Relaxed structures from a DFT study of CF2 adsorbed on bare monoclinic HfO2(001)

They can include metastable forms and reference structures, such as a clean host or a free molecule. Learned potentials proposed many of the starting structures, and made any amorphous part.

A slab (1 C, 2 F, 32 Hf and 64 O atoms), relaxed in r2SCAN+rVV10 with the first 24 atoms held:
99
Lattice="10.179 0 0 0 10.3684 0 0 0 27" pbc="T T F"
O 4.043 3.686 5
O 9.132 3.686 5
O 4.043 8.87 5
O 9.132 8.87 5
O 1.29 1.035 5.263
O 6.38 1.035 5.263
O 1.29 6.219 5.263
O 6.38 6.219 5.263
Hf 2.806 4.949 5.895
Hf 7.896 4.949 5.895
Hf 2.806 10.133 5.895
Hf 7.896 10.133 5.895
Hf 0.106 2.399 6.099
Hf 5.196 2.399 6.099
Hf 0.106 7.583 6.099
Hf 5.196 7.583 6.099
O 1.55 3.67 6.667
O 6.64 3.67 6.667
O 1.55 8.854 6.667
O 6.64 8.854 6.667
O 3.633 1.3 6.998
O 8.723 1.3 6.998
O 3.633 6.484 6.998
O 8.723 6.484 6.998
O 3.91 3.974 7.612
O 9.007 3.959 7.619
O 3.927 9.15 7.608
O 9.001 9.133 7.591
O 0.92 1.558 7.894
O 5.98 1.588 7.962
O 0.887 6.76 7.999
O 5.967 6.782 7.981
Hf 2.455 2.801 8.472
Hf 7.524 2.83 8.491
Hf 2.454 8.018 8.488
Hf 7.534 8.005 8.489
Hf 9.834 0.261 8.742
Hf 4.765 0.239 8.827
Hf 9.844 5.412 8.838
Hf 4.717 5.451 8.829
O 6.298 4.198 9.314
O 1.181 9.344 9.303
O 1.168 4.082 9.379
O 6.314 9.342 9.354
O 8.32 1.325 9.694
O 3.261 1.358 9.708
O 8.311 6.523 9.735
O 3.209 6.556 9.735
O 3.569 3.903 10.227
O 3.538 9.096 10.243
O 8.654 3.882 10.254
O 8.675 9.071 10.251
O 0.585 1.156 10.41
O 5.644 1.087 10.587
O 5.578 6.269 10.637
O 0.456 6.146 10.687
Hf 7.116 4.995 11.123
Hf 1.955 10.164 11.116
Hf 1.987 4.85 11.211
Hf 7.161 10.194 11.172
Hf 4.385 2.41 11.438
Hf 9.508 2.359 11.392
Hf 4.275 7.569 11.485
Hf 9.429 7.57 11.46
O 0.847 8.72 11.945
O 5.931 3.649 11.962
O 5.794 8.943 12.042
O 0.77 3.579 12.192
O 2.952 1.189 12.298
O 8.049 1.334 12.319
O 2.863 6.311 12.337
O 7.885 6.515 12.363
O 0.413 1.095 12.853
O 3.215 3.741 12.928
O 3.164 8.973 12.941
O 8.239 9.169 12.978
O 8.231 3.99 13.079
O 5.352 1.476 13.171
O 0.11 6.68 13.311
O 5.205 6.72 13.28
Hf 1.813 2.283 13.793
Hf 6.67 8.029 13.812
Hf 4.239 0.04 13.92
Hf 6.708 2.789 13.851
Hf 1.593 7.941 13.867
Hf 3.968 5.358 14.032
Hf 9.239 0.321 14.107
Hf 8.857 5.608 14.084
O 5.495 4.147 14.689
O 0.398 9.247 14.716
O 5.586 9.29 14.829
O 3.006 1.164 14.908
O 7.803 1.487 14.897
O 2.748 6.659 14.926
O 7.702 6.804 15.025
O 1.502 4.039 15.079
F 0.303 1.767 15.166
C 0.52 4.711 15.403
F 0.644 5.259 16.619

A slab (1 C, 2 F, 32 Hf and 64 O atoms), relaxed in r2SCAN+rVV10 with the first 24 atoms held:
99
Lattice="10.179 0 0 0 10.3684 0 0 0 27" pbc="T T F"
O 4.043 3.686 5
O 9.132 3.686 5
O 4.043 8.87 5
O 9.132 8.87 5
O 1.29 1.035 5.263
O 6.38 1.035 5.263
O 1.29 6.219 5.263
O 6.38 6.219 5.263
Hf 2.806 4.949 5.895
Hf 7.896 4.949 5.895
Hf 2.806 10.133 5.895
Hf 7.896 10.133 5.895
Hf 0.106 2.399 6.099
Hf 5.196 2.399 6.099
Hf 0.106 7.583 6.099
Hf 5.196 7.583 6.099
O 1.55 3.67 6.667
O 6.64 3.67 6.667
O 1.55 8.854 6.667
O 6.64 8.854 6.667
O 3.633 1.3 6.998
O 8.723 1.3 6.998
O 3.633 6.484 6.998
O 8.723 6.484 6.998
O 3.921 3.965 7.585
O 9.012 3.966 7.597
O 3.928 9.149 7.59
O 9.015 9.151 7.589
O 0.876 1.598 7.976
O 5.974 1.586 7.97
O 0.881 6.772 7.985
O 5.969 6.768 7.984
Hf 2.457 2.821 8.473
Hf 7.561 2.798 8.475
Hf 2.466 7.996 8.473
Hf 7.551 7.996 8.463
Hf 4.754 0.238 8.805
Hf 9.835 0.244 8.811
Hf 4.744 5.41 8.82
Hf 9.838 5.416 8.827
O 6.287 4.121 9.33
O 1.206 4.155 9.332
O 1.224 9.354 9.288
O 6.314 9.354 9.295
O 3.205 1.304 9.699
O 8.298 1.306 9.708
O 3.184 6.482 9.744
O 8.277 6.501 9.723
O 3.583 3.858 10.168
O 8.674 3.861 10.207
O 3.583 9.011 10.196
O 8.66 9.039 10.193
O 5.598 1.047 10.631
O 0.508 1.054 10.627
O 5.532 6.18 10.644
O 0.458 6.216 10.651
Hf 7.106 4.923 11.124
Hf 2.075 4.994 11.136
Hf 7.12 10.119 11.107
Hf 2.073 10.154 11.079
Hf 4.339 2.406 11.45
Hf 9.355 7.539 11.446
Hf 9.509 2.433 11.485
Hf 4.274 7.513 11.509
O 5.862 8.765 11.941
O 0.717 8.875 11.947
O 0.846 3.692 12.042
O 5.817 3.727 12.11
O 2.946 1.197 12.279
O 8.004 1.239 12.31
O 7.901 6.387 12.326
O 2.706 6.504 12.404
O 3.246 3.851 12.795
O 8.278 3.844 12.866
O 3.116 9.086 12.862
O 8.206 9.061 12.898
O 5.279 1.517 13.286
O 0.21 1.61 13.306
O 5.221 6.6 13.269
O 0.058 6.735 13.292
Hf 1.513 8.034 13.678
Hf 6.925 2.531 13.791
Hf 6.608 7.977 13.823
Hf 3.942 0.248 13.993
Hf 9.211 0.173 13.952
Hf 1.627 2.977 13.966
Hf 8.96 5.434 14.043
Hf 4.482 4.908 14.071
O 0.223 4.201 14.725
O 0.438 9.325 14.679
O 5.393 9.29 14.661
O 6.004 3.974 14.818
O 2.671 1.432 14.873
O 7.745 6.723 14.935
O 7.949 1.281 14.954
F 2.963 4.112 15.251
O 2.729 7.352 15.312
C 3.683 6.592 15.53
F 4.238 6.794 16.724

A slab (1 C, 2 F, 32 Hf and 64 O atoms), relaxed in r2SCAN+rVV10 with the first 24 atoms held:
99
Lattice="10.179 0 0 0 10.3684 0 0 0 27" pbc="T T F"
O 4.043 3.686 5
O 9.132 3.686 5
O 4.043 8.87 5
O 9.132 8.87 5
O 1.29 1.035 5.263
O 6.38 1.035 5.263
O 1.29 6.219 5.263
O 6.38 6.219 5.263
Hf 2.806 4.949 5.895
Hf 7.896 4.949 5.895
Hf 2.806 10.133 5.895
Hf 7.896 10.133 5.895
Hf 0.106 2.399 6.099
Hf 5.196 2.399 6.099
Hf 0.106 7.583 6.099
Hf 5.196 7.583 6.099
O 1.55 3.67 6.667
O 6.64 3.67 6.667
O 1.55 8.854 6.667
O 6.64 8.854 6.667
O 3.633 1.3 6.998
O 8.723 1.3 6.998
O 3.633 6.484 6.998
O 8.723 6.484 6.998
O 3.926 3.967 7.59
O 9.017 3.964 7.59
O 9.011 9.15 7.585
O 3.922 9.151 7.597
O 0.88 1.583 7.985
O 5.97 1.587 7.986
O 0.885 6.771 7.97
O 5.965 6.782 7.976
Hf 2.462 2.811 8.463
Hf 7.556 2.811 8.473
Hf 2.472 7.982 8.475
Hf 7.547 8.005 8.474
Hf 4.749 0.232 8.827
Hf 9.834 0.226 8.821
Hf 4.745 5.428 8.811
Hf 9.844 5.422 8.806
O 1.225 4.169 9.295
O 6.314 4.17 9.288
O 1.199 9.306 9.329
O 6.296 9.339 9.332
O 3.188 1.317 9.723
O 8.273 1.298 9.745
O 3.208 6.49 9.708
O 8.294 6.488 9.699
O 8.672 3.826 10.196
O 3.571 3.854 10.193
O 3.585 9.045 10.207
O 8.672 9.042 10.168
O 0.442 0.995 10.645
O 0.508 6.23 10.631
O 5.598 6.239 10.627
O 5.548 1.032 10.651
Hf 2.03 4.934 11.108
Hf 7.163 4.97 11.079
Hf 2.017 10.108 11.124
Hf 7.165 10.178 11.136
Hf 4.266 2.355 11.446
Hf 9.364 2.329 11.508
Hf 4.42 7.618 11.485
Hf 9.428 7.59 11.451
O 0.773 3.58 11.941
O 5.807 3.69 11.947
O 5.936 8.877 12.043
O 0.73 8.908 12.107
O 2.812 1.204 12.327
O 2.914 6.423 12.31
O 8.035 6.381 12.279
O 7.797 1.319 12.405
O 8.336 9.034 12.797
O 3.117 3.877 12.899
O 8.206 3.902 12.862
O 3.188 9.029 12.867
O 0.132 1.416 13.27
O 5.148 1.551 13.293
O 0.19 6.699 13.285
O 5.299 6.795 13.307
Hf 6.602 2.852 13.678
Hf 1.519 2.792 13.823
Hf 1.834 7.717 13.791
Hf 3.871 0.25 14.043
Hf 4.12 5.359 13.952
Hf 9.032 5.433 13.994
Hf 6.716 8.162 13.967
Hf 9.568 10.095 14.073
O 0.304 4.106 14.661
O 5.527 4.142 14.679
O 5.312 9.386 14.727
O 0.91 9.158 14.817
O 2.655 1.539 14.936
O 7.761 6.618 14.873
O 2.858 6.467 14.954
O 7.822 2.174 15.312
F 8.048 9.303 15.252
C 8.776 1.413 15.53
F 9.334 1.619 16.722

A slab (1 C, 2 F, 32 Hf and 64 O atoms), relaxed in r2SCAN+rVV10 with the first 24 atoms held:
99
Lattice="10.179 0 0 0 10.3684 0 0 0 27" pbc="T T F"
O 4.043 3.686 5
O 9.132 3.686 5
O 4.043 8.87 5
O 9.132 8.87 5
O 1.29 1.035 5.263
O 6.38 1.035 5.263
O 1.29 6.219 5.263
O 6.38 6.219 5.263
Hf 2.806 4.949 5.895
Hf 7.896 4.949 5.895
Hf 2.806 10.133 5.895
Hf 7.896 10.133 5.895
Hf 0.106 2.399 6.099
Hf 5.196 2.399 6.099
Hf 0.106 7.583 6.099
Hf 5.196 7.583 6.099
O 1.55 3.67 6.667
O 6.64 3.67 6.667
O 1.55 8.854 6.667
O 6.64 8.854 6.667
O 3.633 1.3 6.998
O 8.723 1.3 6.998
O 3.633 6.484 6.998
O 8.723 6.484 6.998
O 3.93 3.964 7.584
O 9.011 3.972 7.599
O 3.927 9.151 7.588
O 9.014 9.15 7.588
O 0.875 1.593 7.994
O 5.97 1.589 7.983
O 0.873 6.779 7.989
O 5.97 6.772 7.968
Hf 2.468 2.81 8.462
Hf 7.552 2.812 8.477
Hf 2.474 7.984 8.468
Hf 7.555 7.989 8.467
Hf 4.745 0.235 8.821
Hf 9.839 0.225 8.823
Hf 4.753 5.418 8.808
Hf 9.827 5.428 8.824
O 1.219 4.172 9.291
O 6.31 4.154 9.312
O 1.217 9.326 9.312
O 6.307 9.338 9.311
O 3.191 1.314 9.718
O 8.283 1.305 9.738
O 3.206 6.483 9.702
O 8.279 6.488 9.71
O 3.572 3.847 10.18
O 8.668 3.841 10.211
O 3.599 9.041 10.184
O 8.69 9.036 10.18
O 5.555 1.032 10.648
O 5.6 6.235 10.609
O 0.44 0.975 10.677
O 0.469 6.208 10.682
Hf 2.032 4.923 11.084
Hf 7.151 4.97 11.115
Hf 2.036 10.098 11.122
Hf 7.154 10.142 11.102
Hf 4.285 2.363 11.462
Hf 9.389 2.35 11.491
Hf 4.424 7.609 11.454
Hf 9.44 7.623 11.502
O 0.783 3.584 11.935
O 5.77 3.739 11.993
O 5.936 8.834 11.997
O 0.851 8.786 12.057
O 2.81 1.202 12.327
O 2.888 6.428 12.284
O 8.019 6.419 12.317
O 7.818 1.294 12.374
O 8.266 9.138 12.83
O 3.114 3.872 12.883
O 8.187 3.912 12.881
O 3.228 9.031 12.852
O 0.033 1.528 13.338
O 5.149 1.563 13.285
O 5.293 6.753 13.269
O 0.142 6.797 13.403
Hf 1.916 7.631 13.692
Hf 1.505 2.808 13.837
Hf 6.611 2.845 13.793
Hf 4.171 5.287 13.944
Hf 6.721 8.097 13.949
Hf 3.89 0.252 14.037
Hf 9.02 5.433 14.021
Hf 8.76 0.363 14.135
O 0.333 4.162 14.668
O 5.32 9.35 14.669
O 5.519 4.131 14.792
O 2.649 1.54 14.927
O 2.876 6.398 14.906
O 7.714 6.558 14.913
O 7.705 1.725 14.999
O 1.419 9.167 15.1
F 7.939 9.261 15.326
C 0.497 9.954 15.392
F 0.622 0.067 16.623

A slab (1 C, 2 F, 32 Hf and 64 O atoms), relaxed in r2SCAN+rVV10 with the first 24 atoms held:
99
Lattice="10.179 0 0 0 10.3684 0 0 0 27" pbc="T T F"
O 4.043 3.686 5
O 9.132 3.686 5
O 4.043 8.87 5
O 9.132 8.87 5
O 1.29 1.035 5.263
O 6.38 1.035 5.263
O 1.29 6.219 5.263
O 6.38 6.219 5.263
Hf 2.806 4.949 5.895
Hf 7.896 4.949 5.895
Hf 2.806 10.133 5.895
Hf 7.896 10.133 5.895
Hf 0.106 2.399 6.099
Hf 5.196 2.399 6.099
Hf 0.106 7.583 6.099
Hf 5.196 7.583 6.099
O 1.55 3.67 6.667
O 6.64 3.67 6.667
O 1.55 8.854 6.667
O 6.64 8.854 6.667
O 3.633 1.3 6.998
O 8.723 1.3 6.998
O 3.633 6.484 6.998
O 8.723 6.484 6.998
O 3.924 3.966 7.588
O 9.017 3.967 7.588
O 9.019 9.148 7.584
O 3.921 9.156 7.599
O 0.881 1.588 7.968
O 5.962 1.595 7.989
O 0.881 6.772 7.983
O 5.964 6.777 7.994
Hf 2.466 2.804 8.467
Hf 7.564 2.8 8.468
Hf 2.463 7.995 8.477
Hf 7.558 7.994 8.462
Hf 4.737 0.244 8.824
Hf 9.843 0.233 8.808
Hf 4.75 5.408 8.823
Hf 9.835 5.419 8.821
O 6.307 4.142 9.312
O 1.218 4.153 9.311
O 1.22 9.338 9.312
O 6.309 9.356 9.291
O 3.189 1.304 9.709
O 8.295 1.298 9.701
O 3.193 6.488 9.738
O 8.28 6.498 9.718
O 3.601 3.851 10.18
O 8.689 3.856 10.183
O 3.579 9.024 10.21
O 8.661 9.03 10.18
O 0.511 1.05 10.609
O 0.466 6.215 10.648
O 5.559 1.024 10.682
O 5.529 6.159 10.677
Hf 7.126 4.913 11.122
Hf 2.064 4.957 11.102
Hf 7.122 10.107 11.083
Hf 2.062 10.153 11.115
Hf 4.351 2.438 11.502
Hf 9.514 2.424 11.454
Hf 4.3 7.535 11.491
Hf 9.374 7.547 11.463
O 5.873 8.768 11.935
O 0.846 3.649 11.997
O 0.681 8.922 11.993
O 5.94 3.601 12.058
O 2.931 1.233 12.317
O 7.979 1.243 12.284
O 7.9 6.385 12.328
O 2.729 6.477 12.373
O 3.176 3.953 12.83
O 8.319 3.846 12.851
O 3.098 9.095 12.881
O 8.204 9.056 12.883
O 0.204 1.568 13.269
O 0.059 6.745 13.285
O 5.123 6.713 13.338
O 5.232 1.613 13.404
Hf 7.006 2.445 13.691
Hf 1.522 8.027 13.793
Hf 6.595 7.993 13.837
Hf 9.262 0.102 13.944
Hf 1.631 2.913 13.95
Hf 3.93 0.248 14.021
Hf 8.978 5.436 14.038
Hf 3.671 5.546 14.133
O 0.23 4.166 14.67
O 5.422 9.346 14.668
O 0.431 9.315 14.792
O 7.966 1.213 14.906
O 2.623 1.373 14.913
O 7.739 6.726 14.928
O 2.617 6.909 14.999
O 6.518 3.987 15.099
F 2.853 4.076 15.326
C 5.589 4.766 15.384
F 5.701 5.249 16.617

A slab (1 C, 2 F, 32 Hf and 64 O atoms), relaxed in r2SCAN+rVV10 with the first 24 atoms held:
99
Lattice="10.179 0 0 0 10.3684 0 0 0 27" pbc="T T F"
O 4.043 3.686 5
O 9.132 3.686 5
O 4.043 8.87 5
O 9.132 8.87 5
O 1.29 1.035 5.263
O 6.38 1.035 5.263
O 1.29 6.219 5.263
O 6.38 6.219 5.263
Hf 2.806 4.949 5.895
Hf 7.896 4.949 5.895
Hf 2.806 10.133 5.895
Hf 7.896 10.133 5.895
Hf 0.106 2.399 6.099
Hf 5.196 2.399 6.099
Hf 0.106 7.583 6.099
Hf 5.196 7.583 6.099
O 1.55 3.67 6.667
O 6.64 3.67 6.667
O 1.55 8.854 6.667
O 6.64 8.854 6.667
O 3.633 1.3 6.998
O 8.723 1.3 6.998
O 3.633 6.484 6.998
O 8.723 6.484 6.998
O 3.912 3.949 7.599
O 9.009 3.967 7.606
O 3.919 9.154 7.602
O 9.003 9.153 7.611
O 5.991 6.751 7.938
O 0.881 1.593 7.973
O 5.985 1.569 7.965
O 0.884 6.78 7.97
Hf 2.442 2.824 8.494
Hf 7.556 2.798 8.477
Hf 2.448 8.014 8.481
Hf 7.534 8.007 8.477
Hf 4.739 0.255 8.819
Hf 9.833 0.251 8.824
Hf 4.746 5.423 8.777
Hf 9.834 5.437 8.815
O 6.258 4.094 9.329
O 1.223 4.194 9.318
O 1.203 9.343 9.332
O 6.265 9.323 9.34
O 3.208 1.329 9.722
O 8.328 1.345 9.717
O 3.212 6.501 9.708
O 8.29 6.523 9.713
O 8.66 3.884 10.235
O 3.567 9.054 10.213
O 8.624 9.053 10.238
O 3.587 3.894 10.255
O 5.606 6.255 10.511
O 0.532 1.073 10.603
O 5.602 1.075 10.635
O 0.488 6.264 10.61
Hf 7.073 4.948 11.095
Hf 2.058 5.04 11.134
Hf 2.062 10.182 11.12
Hf 7.062 10.076 11.166
Hf 4.326 7.525 11.439
Hf 4.376 2.438 11.508
Hf 9.487 2.41 11.474
Hf 9.357 7.541 11.471
O 0.908 3.64 11.983
O 0.678 8.935 12.022
O 5.821 8.794 12.063
O 5.853 3.768 12.184
O 8.049 1.135 12.307
O 2.934 1.264 12.326
O 8.047 6.227 12.306
O 2.759 6.571 12.328
O 3.121 9.127 12.902
O 8.393 3.685 12.971
O 3.33 3.858 13.039
O 5.362 6.487 13.005
O 8.181 8.906 12.978
O 5.364 1.442 13.248
O 0.258 1.501 13.249
O 0.166 6.679 13.224
Hf 1.589 7.983 13.681
Hf 9.295 0.004 13.91
Hf 7.037 2.393 13.851
Hf 1.676 2.822 13.859
Hf 4.014 0.243 14.031
Hf 9.119 5.353 14.012
Hf 6.525 7.832 14
Hf 4.766 4.94 14.103
O 0.48 4.164 14.702
O 0.55 9.267 14.734
O 5.377 9.286 14.741
O 2.825 1.528 14.942
O 6.087 3.768 14.905
O 7.944 6.642 14.891
O 8.06 1.107 14.955
O 2.345 6.749 15.262
F 5.351 6.491 15.399
C 2.958 5.692 15.458
F 2.742 5.181 16.667

A slab (1 C, 2 F, 32 Hf and 64 O atoms), relaxed in r2SCAN+rVV10 with the first 24 atoms held:
99
Lattice="10.179 0 0 0 10.3684 0 0 0 27" pbc="T T F"
O 4.043 3.686 5
O 9.132 3.686 5
O 4.043 8.87 5
O 9.132 8.87 5
O 1.29 1.035 5.263
O 6.38 1.035 5.263
O 1.29 6.219 5.263
O 6.38 6.219 5.263
Hf 2.806 4.949 5.895
Hf 7.896 4.949 5.895
Hf 2.806 10.133 5.895
Hf 7.896 10.133 5.895
Hf 0.106 2.399 6.099
Hf 5.196 2.399 6.099
Hf 0.106 7.583 6.099
Hf 5.196 7.583 6.099
O 1.55 3.67 6.667
O 6.64 3.67 6.667
O 1.55 8.854 6.667
O 6.64 8.854 6.667
O 3.633 1.3 6.998
O 8.723 1.3 6.998
O 3.633 6.484 6.998
O 8.723 6.484 6.998
O 3.925 3.971 7.576
O 9.019 3.962 7.599
O 3.924 9.145 7.591
O 9.015 9.154 7.593
O 0.881 1.589 7.973
O 5.964 1.599 7.977
O 0.877 6.769 7.999
O 5.963 6.788 7.987
Hf 2.473 2.805 8.46
Hf 7.557 2.804 8.473
Hf 2.459 8.003 8.477
Hf 7.555 7.995 8.469
Hf 4.759 0.226 8.813
Hf 9.827 0.251 8.811
Hf 4.736 5.425 8.811
Hf 9.843 5.404 8.835
O 1.199 4.114 9.347
O 6.34 4.202 9.268
O 6.324 9.345 9.303
O 1.21 9.359 9.303
O 3.208 1.311 9.713
O 8.271 1.291 9.701
O 3.184 6.501 9.732
O 8.292 6.495 9.733
O 3.599 3.86 10.137
O 8.7 3.854 10.221
O 3.562 9.039 10.199
O 8.677 9.034 10.208
O 5.582 1.017 10.61
O 0.486 1.062 10.636
O 0.451 6.172 10.687
O 5.539 6.194 10.657
Hf 2.059 4.918 11.133
Hf 7.138 4.954 11.087
Hf 2.028 10.128 11.109
Hf 7.16 10.178 11.109
Hf 4.355 2.397 11.413
Hf 9.51 2.442 11.531
Hf 4.285 7.543 11.484
Hf 9.401 7.56 11.463
O 5.989 3.535 11.862
O 0.778 8.777 11.951
O 5.799 8.904 11.963
O 0.843 3.684 12.167
O 2.861 1.251 12.32
O 8.009 1.296 12.32
O 7.828 6.502 12.345
O 2.802 6.379 12.36
O 3.306 3.846 12.753
O 8.254 3.978 12.936
O 3.111 9.052 12.878
O 8.194 9.142 12.899
O 5.254 1.537 13.236
O 0.246 1.509 13.291
O 5.146 6.782 13.298
O 0.035 6.701 13.372
Hf 1.919 2.597 13.844
Hf 6.73 2.791 13.781
Hf 6.565 8.093 13.794
Hf 1.549 7.974 13.851
Hf 4.083 0.133 13.953
Hf 9.109 0.258 14.026
Hf 3.917 5.376 14.076
Hf 8.722 5.659 14.059
O 5.635 4.25 14.553
O 0.363 9.326 14.692
O 5.497 9.39 14.782
O 2.82 1.218 14.944
O 7.878 1.527 14.911
O 2.744 6.796 14.915
O 7.635 6.919 15.005
F 2.725 4.03 15.185
C 0.265 3.377 15.406
O 9.689 4.363 15.425
F 0.202 2.68 16.543

A slab (1 C, 2 F, 32 Hf and 64 O atoms), relaxed in r2SCAN+rVV10 with the first 24 atoms held:
99
Lattice="10.179 0 0 0 10.3684 0 0 0 27" pbc="T T F"
O 4.043 3.686 5
O 9.132 3.686 5
O 4.043 8.87 5
O 9.132 8.87 5
O 1.29 1.035 5.263
O 6.38 1.035 5.263
O 1.29 6.219 5.263
O 6.38 6.219 5.263
Hf 2.806 4.949 5.895
Hf 7.896 4.949 5.895
Hf 2.806 10.133 5.895
Hf 7.896 10.133 5.895
Hf 0.106 2.399 6.099
Hf 5.196 2.399 6.099
Hf 0.106 7.583 6.099
Hf 5.196 7.583 6.099
O 1.55 3.67 6.667
O 6.64 3.67 6.667
O 1.55 8.854 6.667
O 6.64 8.854 6.667
O 3.633 1.3 6.998
O 8.723 1.3 6.998
O 3.633 6.484 6.998
O 8.723 6.484 6.998
O 3.916 3.975 7.614
O 9.012 3.963 7.59
O 3.915 9.147 7.626
O 8.998 9.135 7.598
O 0.902 1.578 7.936
O 5.967 1.587 7.984
O 0.898 6.762 7.96
O 5.977 6.77 7.965
Hf 2.454 2.817 8.482
Hf 7.529 2.839 8.47
Hf 2.45 8 8.493
Hf 7.54 7.993 8.491
Hf 4.745 0.241 8.842
Hf 9.835 0.248 8.766
Hf 4.738 5.446 8.819
Hf 9.839 5.429 8.806
O 1.196 4.134 9.336
O 6.287 4.183 9.321
O 1.194 9.338 9.305
O 6.282 9.31 9.375
O 3.189 1.319 9.736
O 8.282 1.32 9.679
O 3.24 6.535 9.731
O 8.337 6.533 9.703
O 8.637 3.891 10.182
O 8.688 9.084 10.25
O 3.555 3.85 10.25
O 3.575 9.083 10.293
O 0.491 1.091 10.508
O 5.538 1.034 10.639
O 0.539 6.239 10.591
O 5.64 6.301 10.615
Hf 7.106 4.952 11.133
Hf 2.007 10.228 11.1
Hf 7.141 10.19 11.136
Hf 2.018 4.917 11.162
Hf 9.361 2.359 11.39
Hf 4.273 2.352 11.543
Hf 4.367 7.579 11.504
Hf 9.544 7.623 11.459
O 5.831 3.647 11.993
O 0.699 3.658 12.04
O 0.978 8.78 12.016
O 7.814 1.357 12.228
O 5.837 9.028 12.225
O 2.999 6.331 12.314
O 8.059 6.437 12.291
O 2.758 1.243 12.398
O 8.24 3.863 12.876
O 0.114 1.337 12.993
O 3.106 3.801 12.962
O 8.431 9.05 13.002
O 3.373 8.86 13.111
O 0.324 6.599 13.18
O 5.279 1.413 13.27
O 5.418 6.633 13.254
Hf 1.495 2.611 13.815
Hf 6.751 2.684 13.804
Hf 7.091 7.641 13.84
Hf 9.324 5.224 13.932
Hf 1.745 7.832 13.896
Hf 4.806 9.977 13.917
Hf 4.121 5.287 13.985
Hf 9.357 0.174 14.259
O 0.501 4.045 14.722
O 5.541 4.018 14.694
O 0.525 9.079 14.785
O 7.873 1.387 14.867
O 2.887 6.502 14.933
O 6.1 8.979 14.931
O 8.118 6.386 14.958
F 0.587 1.361 15.348
O 3.663 0.634 15.394
C 3.086 1.734 15.405
F 3.163 2.332 16.595

A slab (32 Hf and 64 O atoms), relaxed in r2SCAN+rVV10 with the first 24 atoms held:
96
Lattice="10.179 0 0 0 10.3684 0 0 0 27" pbc="T T F"
O 4.043 3.686 5
O 9.132 3.686 5
O 4.043 8.87 5
O 9.132 8.87 5
O 1.29 1.035 5.263
O 6.38 1.035 5.263
O 1.29 6.219 5.263
O 6.38 6.219 5.263
Hf 2.806 4.949 5.895
Hf 7.896 4.949 5.895
Hf 2.806 10.133 5.895
Hf 7.896 10.133 5.895
Hf 0.106 2.399 6.099
Hf 5.196 2.399 6.099
Hf 0.106 7.583 6.099
Hf 5.196 7.583 6.099
O 1.55 3.67 6.667
O 6.64 3.67 6.667
O 1.55 8.854 6.667
O 6.64 8.854 6.667
O 3.633 1.3 6.998
O 8.723 1.3 6.998
O 3.633 6.484 6.998
O 8.723 6.484 6.998
O 3.926 3.968 7.589
O 9.019 3.961 7.594
O 3.921 9.148 7.6
O 9.015 9.155 7.566
O 0.881 1.579 7.994
O 5.971 1.577 7.984
O 0.883 6.768 7.962
O 5.964 6.782 7.974
Hf 2.462 2.807 8.462
Hf 7.553 2.807 8.471
Hf 2.48 7.964 8.481
Hf 7.555 8 8.458
Hf 4.747 0.226 8.833
Hf 9.834 0.215 8.825
Hf 4.741 5.431 8.81
Hf 9.867 5.409 8.806
O 1.229 4.15 9.309
O 6.317 4.176 9.289
O 1.196 9.287 9.344
O 6.279 9.312 9.358
O 3.161 1.29 9.734
O 8.272 1.294 9.729
O 3.168 6.425 9.668
O 8.302 6.477 9.683
O 8.68 9.035 10.101
O 3.579 3.831 10.191
O 8.673 3.823 10.206
O 3.596 9.013 10.209
O 5.532 1.055 10.642
O 0.543 6.235 10.618
O 5.607 6.273 10.637
O 0.415 0.974 10.692
Hf 2.078 4.964 11.108
Hf 7.175 4.994 11.053
Hf 2.038 10.091 11.119
Hf 7.182 10.192 11.105
Hf 9.445 7.597 11.405
Hf 4.203 2.325 11.455
Hf 9.385 2.357 11.529
Hf 4.524 7.696 11.58
O 5.784 3.703 11.942
O 0.785 3.602 11.953
O 0.695 8.969 12.139
O 8.117 6.335 12.231
O 5.901 9.064 12.162
O 2.731 1.219 12.336
O 2.992 6.452 12.301
O 7.76 1.362 12.367
O 8.342 8.994 12.633
O 3.128 3.916 12.909
O 8.213 3.912 12.904
O 3.18 9.053 12.851
O 5.077 1.564 13.296
O 0.22 6.745 13.276
O 0.001 1.529 13.421
O 5.364 6.894 13.358
Hf 6.58 2.85 13.54
Hf 1.902 7.687 13.811
Hf 1.46 2.899 13.868
Hf 4.228 5.391 13.934
Hf 9.672 9.994 13.887
Hf 8.998 5.547 13.995
Hf 3.766 0.294 14.091
Hf 6.789 8.493 14.123
O 0.262 4.237 14.69
O 5.658 4.154 14.666
O 1.05 9.167 14.801
O 7.829 6.862 14.853
O 5.177 9.5 14.854
O 2.604 1.655 14.959
O 2.929 6.42 14.956
O 8.09 9.828 14.975
